Relaxed surfaces of Ba3Sb2O (Pbam)

Miller indices refer to the conventional cell with roughly a = 12.4 Å, b = 12.6 Å, c = 5.1 Å. A slab's termination, or an adsorbate's site, needn't be the most stable one. Unless it was free, the lattice is the bulk crystal's, which may come from another functional.

A (120) slab (36 Ba, 12 O and 24 Sb atoms), relaxed in r2SCAN+rVV10 with the first 26 atoms held:
72
Lattice="5.0866 0 0 0 27.946 0 0 0 31.9785" pbc="T T F"
Sb 2.543 3.963 12.773
Sb 2.543 6.698 13.553
Ba 0 26.169 14.193
Sb 2.543 18.524 14.362
Ba 0 21.223 14.364
Ba 2.543 1.115 14.73
Sb 2.543 11.389 14.653
Ba 2.543 14.966 14.668
O 0 0.573 15.094
Ba 0 8.776 15.142
Sb 2.543 23.731 15.112
Ba 0 4.652 15.286
O 0 14.991 15.32
O 0 6.762 16.658
Ba 0 17.101 16.693
Ba 0 12.977 16.836
O 0 21.18 16.885
Sb 2.543 25.969 16.866
Ba 2.543 20.638 17.248
Ba 2.543 6.787 17.311
Sb 2.543 10.364 17.325
Ba 0 0.53 17.614
Sb 2.543 3.229 17.616
Ba 0 23.531 17.786
Sb 2.543 15.055 18.426
Sb 2.543 17.79 19.206
Sb 2.543 22.443 8.082
Ba 2.543 4.007 8.706
Ba 0 10.083 8.725
Sb 2.543 7.573 8.795
Ba 0 15.251 8.756
Ba 2.543 18.545 8.846
Sb 2.543 0.089 8.985
Ba 0 25.278 8.978
O 0 17.746 9.218
Sb 2.543 12.801 9.309
O 0 3.923 9.522
Ba 0 21.46 9.937
Ba 0 6.036 10.907
O 0 23.725 10.925
Ba 0 1.941 10.995
Sb 2.543 15.069 11.117
O 0 10.199 11.179
Ba 2.543 9.545 11.581
Ba 2.543 23.807 11.59
Sb 2.543 27.308 11.679
Ba 0 17.536 11.913
Sb 2.543 20.124 11.989
Ba 0 12.486 12.067
Ba 0 9.267 19.911
Sb 2.543 1.629 19.99
Ba 0 4.218 20.065
Sb 2.543 22.392 20.299
Ba 2.543 12.208 20.398
Ba 2.543 25.892 20.389
O 0 11.554 20.8
Sb 2.543 6.684 20.861
Ba 0 19.812 20.983
Ba 0 15.717 21.072
O 0 25.974 21.054
Ba 0 0.293 22.042
O 0 17.831 22.457
Sb 2.543 8.952 22.669
O 0 4.008 22.761
Sb 2.543 21.664 22.993
Ba 0 24.421 23.001
Ba 2.543 3.208 23.132
Ba 0 6.502 23.223
Sb 2.543 14.18 23.183
Ba 0 11.67 23.253
Ba 2.543 17.746 23.272
Sb 2.543 27.256 23.897
